Relaxed surfaces of YBaSb4LiCd3 (P21/m)

Miller indices refer to the conventional cell with roughly a = 8.1 Å, b = 4.7 Å, c = 15.7 Å, beta = 90.2°. A slab's termination, or an adsorbate's site, needn't be the most stable one. Unless it was free, the lattice is the bulk crystal's, which may come from another functional.

A (101) slab (4 Ba, 12 Cd, 4 Li, 16 Sb and 4 Y atoms), relaxed in r2SCAN:
40
Lattice="4.697 0 0 0 17.554 0 0 0 28.8434" pbc="T T F"
Li 1.174 11.187 8.296
Cd 3.523 1.886 8.512
Sb 1.174 3.351 8.584
Sb 3.523 12.713 8.736
Ba 3.523 6.028 8.813
Sb 1.174 8.518 8.982
Sb 3.523 16.737 9.411
Y 1.174 14.584 9.512
Cd 3.523 9.867 9.896
Cd 1.174 0.745 10.251
Cd 1.174 3.838 11.508
Cd 3.523 12.926 11.573
Sb 3.523 5.286 12.189
Ba 1.174 7.88 12.449
Sb 1.174 14.494 12.518
Y 3.523 16.679 12.687
Sb 3.523 10.398 12.885
Sb 1.174 1.237 13.04
Li 3.523 2.792 13.531
Cd 1.174 11.744 13.856
Cd 3.523 5.81 14.987
Li 1.174 14.762 15.313
Sb 3.523 16.317 15.804
Sb 1.174 7.156 15.959
Y 1.174 0.875 16.157
Sb 3.523 3.06 16.325
Ba 3.523 9.674 16.394
Sb 1.174 12.268 16.654
Cd 1.174 4.628 17.27
Cd 3.523 13.716 17.336
Cd 3.523 16.809 18.592
Cd 1.174 7.687 18.947
Y 3.523 2.97 19.331
Sb 1.174 0.817 19.432
Sb 3.523 9.036 19.862
Ba 1.174 11.526 20.03
Sb 1.174 4.841 20.107
Sb 3.523 14.203 20.26
Cd 1.174 15.668 20.331
Li 3.523 6.367 20.547

A (101) slab (4 Ba, 12 Cd, 4 Li, 16 Sb and 4 Y atoms), relaxed in r2SCAN:
40
Lattice="4.697 0 0 0 17.554 0 0 0 29.0193" pbc="T T F"
Sb 3.523 1.464 8.598
Cd 3.523 9.355 8.646
Sb 1.174 10.9 8.815
Cd 1.174 17.544 8.818
Ba 1.174 3.996 8.93
Sb 3.523 6.593 9.043
Y 3.523 12.852 9.53
Sb 1.174 14.885 9.64
Cd 1.174 7.852 10.2
Li 3.523 16.357 10.221
Cd 3.523 1.91 11.438
Li 1.174 11.007 11.722
Sb 1.174 3.339 12.38
Sb 3.523 12.509 12.493
Ba 3.523 5.934 12.634
Y 1.174 14.648 12.801
Sb 1.174 8.448 12.981
Sb 3.523 16.81 13.012
Cd 1.174 0.784 13.713
Cd 3.523 9.861 13.744
Cd 1.174 3.921 15.275
Cd 3.523 12.998 15.306
Sb 3.523 5.334 16.038
Sb 1.174 14.526 16.007
Y 3.523 16.688 16.219
Ba 1.174 7.848 16.385
Sb 1.174 1.273 16.526
Sb 3.523 10.443 16.64
Li 3.523 2.775 17.298
Cd 1.174 11.872 17.582
Cd 3.523 5.929 18.82
Li 1.174 14.979 18.798
Sb 3.523 16.451 19.38
Y 1.174 0.93 19.489
Sb 1.174 7.189 19.977
Ba 3.523 9.786 20.09
Sb 3.523 2.882 20.204
Cd 3.523 13.792 20.202
Cd 1.174 4.427 20.374
Sb 1.174 12.318 20.422

A (001) slab (2 Ba, 6 Cd, 2 Li, 8 Sb and 2 Y atoms), relaxed in r2SCAN with the first 8 atoms held:
20
Lattice="4.697 0 0 0 8.1405 0 0 0 29.4612" pbc="T T F"
Sb 3.523 0.635 12.339
Sb 1.174 4.791 12.324
Cd 3.523 3.362 13.307
Li 1.174 7.484 13.397
Cd 3.523 0.611 15.292
Cd 1.174 4.812 15.346
Sb 3.523 3.378 16.201
Sb 1.174 7.481 16.257
Li 3.523 0.62 8.016
Cd 1.174 4.773 8.472
Sb 3.523 3.296 8.861
Sb 1.174 7.525 8.881
Y 3.523 6.179 10.581
Y 1.174 1.98 10.71
Ba 1.174 2.035 18.421
Ba 3.523 6.112 18.425
Sb 3.523 0.685 20.73
Sb 1.174 4.751 20.733
Cd 3.523 3.395 21.261
Cd 1.174 7.465 21.251

A (102) slab (4 Ba, 12 Cd, 4 Li, 16 Sb and 4 Y atoms), relaxed in r2SCAN with the first 20 atoms held:
40
Lattice="4.697 0 0 0 22.5131 0 0 0 25.6037" pbc="T T F"
Sb 1.174 6.392 10.776
Cd 3.523 7.977 10.956
Sb 1.174 17.337 11.142
Li 3.523 19.002 11.268
Ba 3.523 3.905 11.402
Cd 3.523 11.337 11.422
Y 3.523 15.226 11.353
Sb 1.174 13.05 11.698
Cd 3.523 22.281 11.706
Sb 1.174 1.395 12.079
Sb 3.523 9.349 13.525
Cd 1.174 10.976 13.897
Sb 3.523 20.207 13.906
Ba 1.174 6.838 14.202
Cd 1.174 21.92 14.182
Li 1.174 14.255 14.335
Y 1.174 18.031 14.251
Sb 3.523 15.92 14.462
Cd 1.174 2.767 14.648
Sb 3.523 4.352 14.828
Sb 3.523 3.336 7.848
Sb 3.523 14.369 8.183
Ba 1.174 0.967 8.448
Cd 1.174 4.648 8.521
Sb 3.523 10.177 8.808
Y 1.174 12.221 8.835
Cd 1.174 15.725 8.816
Li 1.174 8.587 8.985
Sb 3.523 20.976 9.094
Cd 1.174 19.639 9.509
Cd 3.523 13.618 16.095
Sb 1.174 12.28 16.51
Li 3.523 2.157 16.618
Sb 1.174 0.566 16.795
Cd 3.523 17.532 16.788
Y 3.523 21.035 16.768
Cd 3.523 6.096 17.083
Ba 3.523 9.777 17.155
Sb 1.174 18.888 17.421
Sb 1.174 7.408 17.755

A (103) slab (6 Ba, 18 Cd, 6 Li, 24 Sb and 6 Y atoms), relaxed in r2SCAN with the first 24 atoms held:
60
Lattice="4.697 0 0 0 28.9495 0 0 0 29.1827" pbc="T T F"
Cd 3.523 6.374 12.274
Sb 1.174 4.783 12.406
Sb 3.523 25.654 12.403
Cd 1.174 24.064 12.534
Cd 1.174 20.677 12.73
Sb 3.523 18.944 12.792
Ba 3.523 2.466 13.503
Y 1.174 16.876 13.553
Sb 3.523 14.846 14.171
Li 1.174 13.188 14.37
Sb 3.523 8.219 14.528
Cd 1.174 9.887 14.577
Cd 3.523 27.416 14.606
Sb 1.174 0.135 14.655
Li 3.523 24.114 14.813
Sb 1.174 22.457 15.012
Y 3.523 20.427 15.63
Ba 1.174 5.887 15.68
Sb 1.174 18.359 16.391
Cd 3.523 16.625 16.453
Cd 3.523 13.239 16.649
Sb 3.523 3.57 16.777
Sb 1.174 11.649 16.78
Cd 1.174 1.98 16.908
Sb 1.174 26.694 7.869
Cd 3.523 28.146 8.244
Sb 3.523 12.172 8.379
Cd 1.174 13.666 8.76
Ba 3.523 24.548 8.995
Y 1.174 10.26 9.476
Sb 3.523 8.194 9.809
Sb 3.523 1.388 10.047
Sb 1.174 22.175 10.146
Li 1.174 6.707 10.274
Cd 1.174 2.779 10.426
Sb 1.174 15.754 10.623
Li 3.523 17.169 10.571
Cd 3.523 20.826 10.619
Ba 1.174 27.955 11.208
Y 3.523 13.669 11.287
Cd 3.523 9.826 12.134
Sb 1.174 11.634 12.139
Sb 3.523 25.669 17.043
Cd 1.174 27.476 17.048
Y 1.174 23.633 17.895
Ba 3.523 9.347 17.974
Cd 1.174 16.476 18.564
Li 1.174 20.134 18.611
Sb 3.523 21.549 18.56
Cd 3.523 5.574 18.756
Li 3.523 1.646 18.908
Sb 3.523 15.128 19.037
Sb 1.174 6.965 19.136
Sb 1.174 0.16 19.374
Y 3.523 27.043 19.706
Ba 1.174 12.755 20.188
Cd 3.523 23.637 20.423
Sb 1.174 25.131 20.803
Cd 1.174 9.157 20.939
Sb 3.523 10.609 21.314
